Relaxed structures: P21/c As2Se3(010) on C2/c SrSiO3(100)

3 cells of As2Se3(010) on 2 of SrSiO3(100), with [100] along [011]; the film is strained by +2.9% and −3.8% in the plane and +0.3% along its normal. The learned potential PET-MAD placed the film on the substrate, for up to three pairs of terminations. DFT then relaxed up to 6 Å on each side of the interface, with the rest of the substrate held and the rest of the film rigid, and the same atoms of each slab alone.

The interface (60 As, 144 O, 90 Se, 48 Si and 48 Sr atoms), relaxed in r2SCAN+rVV10:
390
Lattice="7.1194 10.8777 0 -7.1194 10.8777 0 0 0 60.48" pbc="T T F"
Sr -1.45 2.992 6.525
Sr -1.45 13.869 6.525
O 0.709 1.945 6.732
O -0.913 7.157 6.692
O 0.709 12.823 6.732
O -0.913 18.034 6.692
Si 0.362 0.789 7.794
O -0.534 4.634 7.785
Si -0.243 6.24 7.761
O -6.456 10.13 7.812
O 0.664 10.13 7.812
Si 0.362 11.666 7.794
O -0.534 15.511 7.785
Si -0.243 17.118 7.761
O -1.34 11.775 7.883
O 5.779 11.775 7.883
O 1.413 6.303 7.958
O 1.413 17.181 7.958
Sr -1.707 8.992 8.164
Sr 5.413 8.992 8.164
Sr 1.811 3.714 8.415
O -3.055 13.58 8.448
O 4.064 13.58 8.448
Sr 1.811 14.592 8.415
O -3.832 8.087 8.842
O 3.287 8.087 8.842
Si -2.363 12.283 9.111
Si 4.756 12.283 9.111
O -0.861 6.758 9.246
Si 2.422 6.818 9.181
O -6.172 12.286 9.245
O 0.947 12.286 9.245
O -0.861 17.636 9.246
Si 2.422 17.696 9.181
O 3.092 5.458 9.729
O -3.11 11.014 9.673
O 4.009 11.014 9.673
O 3.092 16.335 9.729
Sr -5.225 9.872 10.082
Sr 1.894 9.872 10.082
Sr -1.813 4.573 10.236
Sr -1.813 15.45 10.236
O -1.386 12.834 10.343
O 5.733 12.834 10.343
O 1.4 7.297 10.436
O 1.4 18.174 10.436
Si 0.261 1.991 10.643
Si -0.246 7.415 10.641
O -0.626 8.963 10.639
Si 0.261 12.869 10.643
Si -0.246 18.293 10.641
O -0.626 19.841 10.639
O 0.652 3.54 10.687
O 0.652 14.418 10.687
O 0.564 0.951 11.796
O -0.634 6.378 11.79
O 0.564 11.829 11.796
O -0.634 17.256 11.79
Sr 1.78 5.245 12.06
Sr -1.78 10.683 12.06
Sr 5.34 10.683 12.06
Sr 1.78 16.122 12.06
O -4.236 9.55 12.368
O 2.884 9.55 12.368
O -2.884 14.989 12.368
O 4.236 14.989 12.368
O -4.216 6.932 13.467
O 2.903 6.932 13.467
Si -3.863 8.488 13.496
Si 3.256 8.488 13.496
O -2.903 12.371 13.467
O 4.216 12.371 13.467
Si -3.256 13.927 13.496
Si 3.863 13.927 13.496
O -2.208 8.59 13.692
O 4.912 8.59 13.692
O -4.912 14.029 13.692
O 2.208 14.029 13.692
Sr -1.718 5.971 13.929
Sr -5.401 11.41 13.929
Sr 1.718 11.41 13.929
Sr -1.718 16.849 13.929
O 0.46 4.958 14.379
O -0.46 10.397 14.379
O 6.659 10.397 14.379
O 0.46 15.836 14.379
Si 1.192 3.652 14.918
O -4.501 9.091 14.918
Si -1.192 9.091 14.918
O 2.618 9.091 14.918
Si 5.928 9.091 14.918
O -2.618 14.529 14.918
Si 1.192 14.529 14.918
O 4.501 14.529 14.918
O 0.46 2.345 15.458
O -0.46 7.784 15.458
O 0.46 13.223 15.458
O -0.46 18.662 15.458
Sr 1.718 6.771 15.908
Sr -1.718 12.21 15.908
Sr 5.401 12.21 15.908
Sr 1.718 17.649 15.908
O 2.208 4.153 16.144
O -2.208 9.591 16.144
O 4.912 9.591 16.144
O 2.208 15.03 16.144
Si -3.863 9.693 16.341
Si 3.256 9.694 16.341
Si -3.256 15.132 16.341
Si 3.863 15.132 16.341
O -2.903 5.81 16.37
O -4.216 11.249 16.37
O 2.903 11.249 16.37
O -2.903 16.688 16.37
O -4.236 8.631 17.469
O 2.884 8.632 17.469
O -2.884 14.07 17.469
O 4.236 14.07 17.469
Sr -1.78 7.498 17.777
Sr -5.34 12.937 17.777
Sr 1.78 12.937 17.777
Sr -1.78 18.375 17.777
O 0.676 6.364 18.085
O -0.676 11.803 18.085
O 6.443 11.803 18.085
O 0.676 17.242 18.085
O 0.657 3.746 19.184
Si 0.303 5.302 19.213
O -0.657 9.185 19.184
Si -0.303 10.741 19.213
Si 6.816 10.741 19.213
O 0.657 14.624 19.184
Si 0.303 16.18 19.213
O -0.657 20.063 19.184
O -1.352 5.404 19.41
O -5.767 10.843 19.41
O 1.352 10.843 19.41
O -1.352 16.282 19.41
Sr -5.278 8.224 19.646
Sr 1.841 8.224 19.646
Sr -1.841 13.663 19.646
Sr 5.278 13.663 19.646
O -3.1 7.211 20.096
O 4.02 7.212 20.096
O -4.02 12.65 20.096
O 3.1 12.65 20.096
Si -2.368 5.905 20.636
O 0.942 5.905 20.636
Si -4.751 11.344 20.636
O -0.942 11.344 20.636
Si 2.368 11.344 20.636
O 6.178 11.344 20.636
Si -2.368 16.783 20.636
O 0.942 16.783 20.636
O -4.02 10.037 21.175
O 3.1 10.037 21.175
O -3.1 15.476 21.175
O 4.02 15.476 21.175
Sr 1.841 3.586 21.625
Sr -1.841 9.025 21.625
Sr 5.278 9.025 21.625
Sr 1.841 14.463 21.625
O -1.352 6.406 21.861
O -5.767 11.845 21.861
O 1.352 11.845 21.861
O -1.352 17.284 21.861
Si -0.303 1.069 22.058
O -0.657 2.625 22.087
Si 0.303 6.508 22.058
O 0.657 8.064 22.087
Si -0.303 11.947 22.058
O -0.657 13.503 22.087
Si 0.303 17.386 22.058
O 0.657 18.942 22.087
O 0.676 5.446 23.186
O -0.676 10.885 23.186
O 6.443 10.885 23.186
O 0.676 16.324 23.186
Sr -1.78 4.312 23.494
Sr -5.34 9.751 23.494
Sr 1.78 9.751 23.494
Sr -1.78 15.19 23.494
O 4.098 8.597 23.704
O -4.181 14.048 23.743
O -2.926 8.622 23.802
O 2.904 14.085 23.821
O -2.876 6.019 24.908
Si -3.258 7.571 24.944
Si 3.813 7.571 24.876
O -4.175 11.456 24.899
O 2.896 11.473 24.912
Si -3.795 13.008 24.886
Si 3.283 13.018 24.942
O -2.911 16.898 24.868
O -2.149 13.121 25.105
O -4.912 7.631 25.193
O 2.169 7.61 25.185
O 4.922 13.136 25.173
Sr 1.743 15.922 25.311
Sr 1.716 4.998 25.355
Sr 5.467 10.566 25.441
Sr -1.676 10.538 25.453
O -0.435 14.974 25.771
O 0.47 20.322 25.846
O -0.516 4.107 25.905
O 0.47 9.437 25.908
O 4.518 8.208 26.238
Si -1.106 13.624 26.329
O -4.418 13.661 26.277
Si -1.166 2.731 26.421
O -2.604 8.148 26.363
Si 1.211 8.137 26.442
O 2.643 13.612 26.377
Si 1.208 19.044 26.416
O -0.284 1.467 26.743
O -0.258 12.345 26.695
O 0.504 17.735 27.024
O 0.512 6.841 27.073
Sr -1.739 16.769 27.133
Sr -1.721 5.886 27.265
Sr 1.786 11.287 27.261
Sr -5.265 11.386 27.327
O -2.105 14.175 27.539
O -4.907 8.684 27.649
O 2.258 8.657 27.634
O 3.001 4.901 27.716
Si 3.949 8.809 27.704
O 4.204 10.366 27.681
O 4.906 14.068 27.658
Si -3.754 14.203 27.717
Si 3.284 14.275 27.744
O 2.982 15.845 27.725
Si -3.215 8.784 27.798
O -2.882 10.32 27.785
O 4.377 7.666 28.732
O -4.294 13.172 28.771
O -2.899 7.638 28.88
O 2.513 13.436 28.905
Sr 2.221 6.587 29.145
Sr 1.996 17.484 29.113
Se -0.232 19.647 30.605
Se -2.743 15.672 30.702
Se 2.931 11.358 30.768
As 2.563 13.741 30.83
Se -1.921 4.772 30.894
Se -5.246 12.463 30.935
Se 0.367 8.209 31.073
As -0.396 16.063 31.09
As -2.896 12.535 31.377
As -5.11 9.174 31.497
Se 0.171 13.773 31.456
As -2.34 7.03 31.67
As -0.131 10.52 31.714
Se 1.276 4.96 31.964
Se 3.62 8.405 31.987
Se 5.997 12.234 31.999
Se 2.441 17.754 32.368
Se -2.341 10.431 32.662
As -1.238 19.328 32.773
As 3.249 10.707 33.038
As -3.555 15.866 32.954
As -1.78 3.433 33.075
As 0.829 7.069 33.166
As -6.089 12.321 33.157
Se -0.657 17.007 33.289
Se -3.051 13.598 33.555
Se 3.125 13.789 33.607
Se -5.607 10.011 33.679
Se 0.945 10.501 33.838
Se -1.455 6.836 33.915
Se 1.365 4.247 35.71
Se 3.738 7.873 35.71
Se 6.111 11.499 35.71
Se -3.943 8.254 36.005
Se -1.57 11.88 36.005
Se 0.803 15.506 36.005
As -0.886 3.992 36.569
As 1.487 7.618 36.569
As 3.86 11.244 36.569
As -3.477 6.001 36.767
As -1.104 9.626 36.767
Se -4.828 11.533 36.827
As 1.269 13.252 36.767
Se -2.455 15.159 36.827
Se -0.082 18.785 36.827
As 0.089 0.562 37.845
As 2.462 4.188 37.845
Se -1.279 6.085 37.794
As 4.835 7.814 37.845
Se 1.094 9.71 37.794
Se 3.468 13.336 37.794
As -4.443 9.436 38.041
As -2.069 13.062 38.041
As 0.304 16.687 38.041
Se -0.373 2.817 38.609
Se 2 6.443 38.609
Se 4.373 10.069 38.609
Se -2.196 9.686 38.905
Se 0.177 13.312 38.905
Se 2.55 16.938 38.905
Se -4.942 12.117 40.713
Se -2.569 15.743 40.713
Se -0.196 19.369 40.713
Se -2.02 4.48 41.018
Se 0.353 8.106 41.018
Se 2.726 11.732 41.018
As -5.066 8.742 41.592
As -2.693 12.367 41.592
As -0.32 15.993 41.592
Se 1.26 4.827 41.826
As -2.468 6.735 41.786
Se 3.633 8.453 41.826
As -0.095 10.361 41.786
Se 6.006 12.079 41.826
As 2.278 13.987 41.786
Se -2.29 10.271 42.81
Se 0.084 13.897 42.81
Se 2.457 17.523 42.81
As -6.035 12.163 42.854
As -3.662 15.788 42.854
As -1.289 19.415 42.854
As -1.509 3.296 43.05
As 0.864 6.922 43.05
As 3.237 10.548 43.05
Se -5.576 9.914 43.631
Se -3.203 13.54 43.631
Se -0.83 17.166 43.631
Se -1.383 6.681 43.931
Se 0.99 10.307 43.931
Se 3.363 13.933 43.931
Se 1.365 4.247 45.726
Se 3.738 7.873 45.726
Se 6.111 11.499 45.726
Se -3.943 8.254 46.021
Se -1.57 11.88 46.021
Se 0.803 15.506 46.021
As -0.886 3.992 46.585
As 1.487 7.618 46.585
As 3.86 11.244 46.585
As -3.477 6.001 46.783
As -1.104 9.626 46.783
Se -4.828 11.533 46.843
As 1.269 13.252 46.783
Se -2.455 15.159 46.843
Se -0.082 18.785 46.843
Se -1.279 6.085 47.81
Se 1.094 9.71 47.81
Se 3.468 13.336 47.81
As 0.089 0.562 47.861
As 2.462 4.188 47.861
As 4.835 7.814 47.861
As -4.443 9.436 48.057
As -2.069 13.062 48.057
As 0.304 16.687 48.057
Se -0.373 2.817 48.625
Se 2 6.443 48.625
Se 4.373 10.069 48.625
Se -2.196 9.686 48.921
Se 0.177 13.312 48.921
Se 2.55 16.938 48.921
Se -4.78 12.128 50.807
Se -2.407 15.754 50.807
Se -0.034 19.38 50.807
Se -1.877 4.553 51.012
Se 0.496 8.179 51.012
Se 2.869 11.805 51.012
As -4.91 8.798 51.711
As -2.537 12.424 51.711
As -0.164 16.05 51.711
As -2.314 6.793 51.833
As 0.059 10.419 51.833
As 2.432 14.045 51.833
Se 1.416 4.883 51.885
Se 3.79 8.508 51.885
Se 6.163 12.134 51.885
Se -2.129 10.32 52.873
As -5.888 12.203 52.919
Se 0.244 13.946 52.873
As -3.515 15.829 52.919
Se 2.617 17.572 52.873
As -1.141 19.455 52.919
As -1.357 3.386 53.045
As 1.016 7.012 53.045
As 3.389 10.638 53.045
Se -5.453 9.964 53.739
Se -3.08 13.59 53.739
Se -0.706 17.215 53.739
Se -1.214 6.711 53.939
Se 1.159 10.337 53.939
Se 3.532 13.963 53.939

The strained slab of P21/c As2Se3(010) alone (60 As and 90 Se atoms), relaxed in r2SCAN+rVV10:
150
Lattice="7.1194 10.8777 0 -7.1194 10.8777 0 0 0 38.4" pbc="T T F"
Se -4.873 12.185 7.584
Se -2.5 15.811 7.584
Se -0.127 19.437 7.584
Se -1.949 4.535 7.808
Se 0.425 8.161 7.808
Se 2.798 11.787 7.808
As -5.011 8.821 8.453
As -2.638 12.447 8.453
As -0.265 16.073 8.453
Se 1.34 4.91 8.64
As -2.421 6.777 8.617
Se 3.713 8.536 8.64
As -0.047 10.403 8.617
Se 6.086 12.162 8.64
As 2.326 14.029 8.617
Se -2.232 10.344 9.659
As -5.969 12.248 9.696
Se 0.142 13.97 9.659
As -3.596 15.874 9.696
Se 2.515 17.595 9.659
As -1.223 19.5 9.696
As -1.437 3.358 9.838
As 0.936 6.984 9.838
As 3.309 10.61 9.838
Se -5.521 10 10.483
Se -3.148 13.626 10.483
Se -0.774 17.252 10.483
Se -1.315 6.731 10.726
Se 1.058 10.357 10.726
Se 3.431 13.983 10.726
Se 1.298 4.263 12.59
Se 3.671 7.889 12.59
Se 6.044 11.515 12.59
Se -4.01 8.27 12.885
Se -1.637 11.896 12.885
Se 0.736 15.522 12.885
As -0.953 4.008 13.449
As 1.42 7.634 13.449
As 3.793 11.26 13.449
As -3.543 6.017 13.647
As -1.17 9.642 13.647
As 1.203 13.268 13.647
Se -4.895 11.549 13.707
Se -2.522 15.175 13.707
Se -0.149 18.801 13.707
As 0.022 0.579 14.725
As 2.396 4.204 14.725
Se -1.345 6.101 14.674
As 4.769 7.83 14.725
Se 1.028 9.726 14.674
Se 3.401 13.352 14.674
As -4.509 9.452 14.921
As -2.136 13.078 14.921
As 0.237 16.703 14.921
Se -0.44 2.833 15.489
Se 1.933 6.459 15.489
Se 4.306 10.085 15.489
Se -2.263 9.702 15.786
Se 0.11 13.328 15.786
Se 2.483 16.954 15.786
Se -5.008 12.133 17.593
Se -2.635 15.759 17.593
Se -0.262 19.385 17.593
Se -2.087 4.496 17.898
Se 0.287 8.122 17.898
Se 2.66 11.748 17.898
As -5.133 8.758 18.472
As -2.76 12.383 18.472
As -0.386 16.009 18.472
Se 1.193 4.843 18.706
As -2.535 6.751 18.666
Se 3.566 8.469 18.706
As -0.162 10.377 18.666
Se 5.939 12.095 18.706
As 2.212 14.003 18.666
Se -2.356 10.287 19.691
As -6.102 12.179 19.734
Se 0.017 13.913 19.691
As -3.729 15.804 19.734
Se 2.39 17.539 19.691
As -1.356 19.43 19.734
As -1.575 3.312 19.93
As 0.798 6.938 19.93
As 3.171 10.564 19.93
Se -5.643 9.93 20.511
Se -3.269 13.556 20.511
Se -0.896 17.182 20.511
Se -1.45 6.697 20.811
Se 0.923 10.323 20.811
Se 3.296 13.949 20.811
Se 1.298 4.263 22.606
Se 3.671 7.889 22.606
Se 6.044 11.515 22.606
Se -4.01 8.27 22.901
Se -1.637 11.896 22.901
Se 0.736 15.522 22.901
As -0.953 4.008 23.465
As 1.42 7.634 23.465
As 3.793 11.26 23.465
As -3.543 6.017 23.663
As -1.17 9.642 23.663
Se -4.895 11.549 23.723
As 1.203 13.268 23.663
Se -2.522 15.175 23.723
Se -0.149 18.801 23.723
As 0.022 0.579 24.741
As 2.396 4.204 24.741
Se -1.345 6.101 24.69
As 4.769 7.83 24.741
Se 1.028 9.726 24.69
Se 3.401 13.352 24.69
As -4.509 9.452 24.937
As -2.136 13.078 24.937
As 0.237 16.703 24.937
Se -0.44 2.833 25.505
Se 1.933 6.459 25.505
Se 4.306 10.085 25.505
Se -2.263 9.702 25.802
Se 0.11 13.328 25.802
Se 2.483 16.954 25.802
Se -4.847 12.144 27.687
Se -2.473 15.77 27.687
Se -0.1 19.396 27.687
Se -1.943 4.569 27.892
Se 0.43 8.195 27.892
Se 2.803 11.821 27.892
As -4.977 8.814 28.591
As -2.604 12.44 28.591
As -0.231 16.066 28.591
As -2.381 6.809 28.713
As -0.008 10.435 28.713
As 2.365 14.061 28.713
Se 1.35 4.899 28.765
Se 3.723 8.524 28.765
Se 6.096 12.15 28.765
Se -2.196 10.336 29.753
As -5.954 12.219 29.799
Se 0.177 13.962 29.753
As -3.581 15.845 29.799
Se 2.55 17.588 29.753
As -1.208 19.471 29.799
As -1.424 3.402 29.925
As 0.949 7.028 29.925
As 3.323 10.654 29.925
Se -5.519 9.98 30.619
Se -3.146 13.606 30.619
Se -0.773 17.231 30.619
Se -1.28 6.727 30.819
Se 1.093 10.353 30.819
Se 3.466 13.979 30.819
